Relaxed structures: Pmmn CuTe(001) on Cmc21 Ge2ON2(110)

9 cells of CuTe(001) on 4 of Ge2ON2(110), with [3-10] along [001]; the film is strained by +1.5% and −3.9% in the plane and +1.2% along its normal. The learned potential PET-MAD placed the film on the substrate, for up to three pairs of terminations. DFT then relaxed up to 6 Å on each side of the interface, with the rest of the substrate held and the rest of the film rigid, and the same atoms of each slab alone.

The interface (36 Cu, 64 Ge, 64 N, 32 O and 36 Te atoms), relaxed in r2SCAN+rVV10:
232
Lattice="-10.2182 0 0 -5.1091 -10.9336 0 0 0 44.8" pbc="T T F"
N -9.483 -8.505 6.704
N -4.374 -8.505 6.704
N -9.483 -3.038 6.704
N -4.374 -3.038 6.704
Ge -12.966 -8.168 7.13
Ge -7.857 -8.168 7.13
O -12.248 -6.593 7.14
O -7.139 -6.593 7.14
Ge -7.857 -2.701 7.13
Ge -2.747 -2.701 7.13
O -7.139 -1.126 7.14
O -2.03 -1.126 7.14
N -11.974 -9.378 7.978
N -6.865 -9.378 7.978
N -11.974 -3.911 7.978
N -6.865 -3.911 7.978
Ge -10.17 -9.199 8.209
Ge -5.061 -9.199 8.209
Ge -10.17 -3.732 8.209
Ge -5.061 -3.732 8.209
Ge -12.754 -5.486 8.455
Ge -7.645 -5.486 8.455
Ge -7.645 -0.019 8.455
Ge -2.536 -0.019 8.455
N -14.547 -10.827 8.711
N -9.438 -10.827 8.711
N -9.438 -5.36 8.711
N -4.329 -5.36 8.711
O -9.842 -8.154 9.625
O -4.733 -8.154 9.625
O -9.842 -2.688 9.625
O -4.733 -2.688 9.625
Ge -10.2 -6.47 9.962
Ge -5.09 -6.47 9.962
N -11.994 -6.128 9.981
N -6.885 -6.128 9.981
Ge -10.199 -1.003 9.962
Ge -5.09 -1.003 9.962
N -6.885 -0.661 9.981
N -1.776 -0.661 9.981
N -9.441 -6.124 11.591
N -4.332 -6.124 11.591
Ge -12.757 -5.802 11.617
Ge -7.648 -5.802 11.617
N -9.441 -0.657 11.591
N -4.332 -0.657 11.591
Ge -7.648 -0.335 11.617
Ge -2.538 -0.335 11.617
O -12.311 -9.613 12.023
O -7.202 -9.613 12.023
O -7.202 -4.147 12.023
O -2.093 -4.147 12.023
N -11.995 -6.909 12.861
N -6.886 -6.909 12.861
N -6.886 -1.442 12.861
N -1.777 -1.442 12.861
Ge -10.202 -6.741 13.138
Ge -5.093 -6.741 13.138
Ge -10.202 -1.275 13.138
Ge -5.093 -1.275 13.138
Ge -12.757 -8.51 13.321
Ge -7.648 -8.51 13.321
Ge -7.648 -3.043 13.321
Ge -2.538 -3.043 13.321
N -9.441 -8.343 13.598
N -4.332 -8.343 13.598
N -9.441 -2.876 13.598
N -4.332 -2.876 13.598
O -9.757 -5.638 14.437
O -4.647 -5.638 14.437
O -9.757 -0.171 14.437
O -4.647 -0.171 14.437
Ge -10.202 -9.45 14.842
Ge -5.093 -9.45 14.842
Ge -10.202 -3.983 14.842
Ge -5.093 -3.983 14.842
N -11.995 -9.127 14.868
N -6.886 -9.127 14.868
N -6.886 -3.661 14.868
N -1.777 -3.661 14.868
N -9.441 -9.145 16.48
N -4.332 -9.145 16.48
Ge -12.757 -8.822 16.506
Ge -7.648 -8.822 16.506
N -9.441 -3.678 16.48
N -4.332 -3.678 16.48
Ge -7.648 -3.356 16.506
Ge -2.538 -3.356 16.506
O -12.311 -7.167 16.912
O -7.202 -7.167 16.912
O -7.202 -1.7 16.912
O -2.093 -1.7 16.912
N -11.995 -9.93 17.75
N -6.886 -9.93 17.75
N -11.995 -4.463 17.75
N -6.886 -4.463 17.75
Ge -10.202 -9.762 18.027
Ge -5.093 -9.762 18.027
Ge -10.202 -4.295 18.027
Ge -5.093 -4.295 18.027
Ge -12.757 -6.064 18.21
Ge -7.648 -6.064 18.21
Ge -7.648 -0.597 18.21
Ge -2.538 -0.597 18.21
N -9.441 -5.897 18.487
N -4.332 -5.897 18.487
N -9.441 -0.43 18.487
N -4.332 -0.43 18.487
O -9.757 -8.659 19.326
O -4.647 -8.659 19.326
O -9.757 -3.192 19.326
O -4.647 -3.192 19.326
Ge -10.202 -7.004 19.731
Ge -5.093 -7.004 19.731
Ge -10.202 -1.537 19.731
Ge -5.093 -1.537 19.731
N -1.776 -1.238 19.746
N -11.996 -6.689 19.756
N -6.883 -6.674 19.757
N -6.881 -1.188 19.763
N -9.443 -6.66 21.364
N -4.325 -6.728 21.373
Ge -12.753 -6.346 21.391
Ge -7.644 -6.333 21.388
N -9.437 -1.21 21.369
N -4.321 -1.225 21.357
Ge -2.524 -0.89 21.379
Ge -7.647 -0.839 21.391
O -7.316 -10.116 21.628
O -7.253 -4.653 21.732
O -2.222 -4.643 21.672
O -12.41 -10.091 21.762
N -6.885 -7.46 22.629
N -6.872 -1.958 22.629
N -11.996 -7.425 22.673
N -1.766 -1.981 22.651
Ge -5.096 -7.362 22.896
Ge -10.197 -7.265 22.91
Ge -5.075 -1.86 22.877
Ge -10.194 -1.823 22.914
Ge -7.61 -9.108 23.062
Ge -7.645 -3.573 23.104
Ge -2.454 -3.641 23.125
Ge -12.751 -9.05 23.181
N -9.416 -8.87 23.325
N -9.438 -3.424 23.364
N -4.266 -3.409 23.395
N -4.327 -8.899 23.488
Ge -10.388 -10.082 24.179
O -9.627 -6.208 24.225
O -4.603 -6.202 24.179
Ge -5.305 -4.622 24.174
O -9.673 -0.754 24.237
O -4.563 -0.727 24.171
Ge -5.269 -10.094 24.506
N -6.994 -9.862 24.544
Ge -10.289 -4.593 24.469
N -12.021 -4.407 24.601
N -6.929 -4.238 24.612
N -12.015 -9.761 24.665
Te -8.005 -9.123 27.229
Te -10.831 -7.841 27.245
Te -9.205 -4.238 27.179
Te -4.666 -1.873 27.235
Te -7.468 -0.623 27.207
Te -5.126 -10.264 27.346
Te -3.46 -6.633 27.261
Te -6.384 -5.517 27.309
Te -1.82 -2.936 27.265
Cu -11.616 -9.725 28.813
Cu -3.857 -0.006 28.841
Cu -4.195 -8.483 28.927
Cu -7.275 -7.284 28.939
Cu -9.908 -6.041 28.896
Cu -2.681 -4.803 28.88
Cu -5.514 -3.64 28.912
Cu -8.191 -2.506 28.872
Cu -1.094 -1.104 28.939
Cu -9.461 -8.498 29.507
Cu -12.197 -7.259 29.481
Cu -4.921 -6.081 29.504
Cu -10.674 -3.567 29.453
Cu -3.274 -2.407 29.529
Cu -6.051 -1.212 29.512
Cu -8.571 -0.068 29.56
Cu -6.978 -9.627 29.659
Cu -7.544 -4.937 29.675
Te -5.741 -7.925 31.132
Te -11.409 -5.405 31.118
Te -9.727 -1.791 31.074
Te -10.304 -10.324 31.151
Te -13.105 -9.063 31.152
Te -8.643 -6.679 31.211
Te -4.072 -4.265 31.159
Te -6.907 -3.007 31.208
Te -2.379 -0.64 31.219
Te -5.2 -10.312 34.397
Te -8.038 -9.098 34.397
Te -10.877 -7.883 34.397
Te -3.497 -6.668 34.397
Te -6.335 -5.453 34.397
Te -9.174 -4.238 34.397
Te -1.794 -3.023 34.397
Te -4.632 -1.808 34.397
Te -7.471 -0.594 34.397
Cu -8.881 -10.921 36.028
Cu -11.719 -9.707 36.028
Cu -4.339 -8.492 36.028
Cu -7.178 -7.277 36.028
Cu -10.016 -6.062 36.028
Cu -2.636 -4.847 36.028
Cu -5.475 -3.632 36.028
Cu -8.313 -2.417 36.028
Cu -0.933 -1.203 36.028
Cu -13.996 -10.93 36.639
Cu -6.617 -9.715 36.639
Cu -9.455 -8.5 36.639
Cu -12.293 -7.285 36.639
Cu -4.914 -6.07 36.639
Cu -7.752 -4.855 36.639
Cu -10.59 -3.641 36.639
Cu -3.211 -2.426 36.639
Cu -6.049 -1.211 36.639
Te -10.308 -10.322 38.277
Te -13.147 -9.107 38.277
Te -5.767 -7.892 38.277
Te -8.605 -6.677 38.277
Te -11.444 -5.463 38.277
Te -4.064 -4.248 38.277
Te -6.902 -3.033 38.277
Te -9.741 -1.818 38.277
Te -2.361 -0.603 38.277

The strained slab of Pmmn CuTe(001) alone (36 Cu and 36 Te atoms), relaxed in r2SCAN+rVV10:
72
Lattice="-10.2182 0 0 -5.1091 -10.9336 0 0 0 24" pbc="T T F"
Te -5.186 -10.315 6.515
Te -8.024 -9.101 6.515
Te -10.862 -7.886 6.515
Te -3.483 -6.671 6.515
Te -6.321 -5.456 6.515
Te -9.159 -4.241 6.515
Te -1.779 -3.026 6.515
Te -4.618 -1.812 6.515
Te -7.456 -0.597 6.515
Cu -8.876 -10.923 8.158
Cu -11.714 -9.708 8.158
Cu -4.334 -8.493 8.158
Cu -7.173 -7.278 8.158
Cu -10.011 -6.063 8.158
Cu -2.631 -4.848 8.158
Cu -5.47 -3.634 8.158
Cu -8.308 -2.419 8.158
Cu -0.928 -1.204 8.158
Cu -13.985 -10.922 8.764
Cu -6.605 -9.708 8.764
Cu -9.443 -8.493 8.764
Cu -12.282 -7.278 8.764
Cu -4.902 -6.063 8.764
Cu -7.74 -4.848 8.764
Cu -10.579 -3.633 8.764
Cu -3.199 -2.419 8.764
Cu -6.037 -1.204 8.764
Te -10.294 -10.315 10.396
Te -13.132 -9.1 10.396
Te -5.753 -7.886 10.396
Te -8.591 -6.671 10.396
Te -11.429 -5.456 10.396
Te -4.05 -4.241 10.396
Te -6.888 -3.026 10.396
Te -9.726 -1.811 10.396
Te -2.346 -0.597 10.396
Te -5.179 -10.312 13.542
Te -8.018 -9.098 13.542
Te -10.856 -7.883 13.542
Te -3.476 -6.668 13.542
Te -6.315 -5.453 13.542
Te -9.153 -4.238 13.542
Te -1.773 -3.024 13.542
Te -4.612 -1.809 13.542
Te -7.45 -0.594 13.542
Cu -8.86 -10.922 15.172
Cu -11.699 -9.707 15.172
Cu -4.319 -8.492 15.172
Cu -7.157 -7.277 15.172
Cu -9.996 -6.062 15.172
Cu -2.616 -4.847 15.172
Cu -5.454 -3.633 15.172
Cu -8.293 -2.418 15.172
Cu -0.913 -1.203 15.172
Cu -13.976 -10.93 15.783
Cu -6.596 -9.715 15.783
Cu -9.435 -8.5 15.783
Cu -12.273 -7.285 15.783
Cu -4.893 -6.071 15.783
Cu -7.731 -4.856 15.783
Cu -10.57 -3.641 15.783
Cu -3.19 -2.426 15.783
Cu -6.029 -1.211 15.783
Te -10.288 -10.322 17.422
Te -13.126 -9.107 17.422
Te -5.746 -7.893 17.422
Te -8.585 -6.678 17.422
Te -11.423 -5.463 17.422
Te -4.043 -4.248 17.422
Te -6.882 -3.033 17.422
Te -9.72 -1.818 17.422
Te -2.34 -0.603 17.422
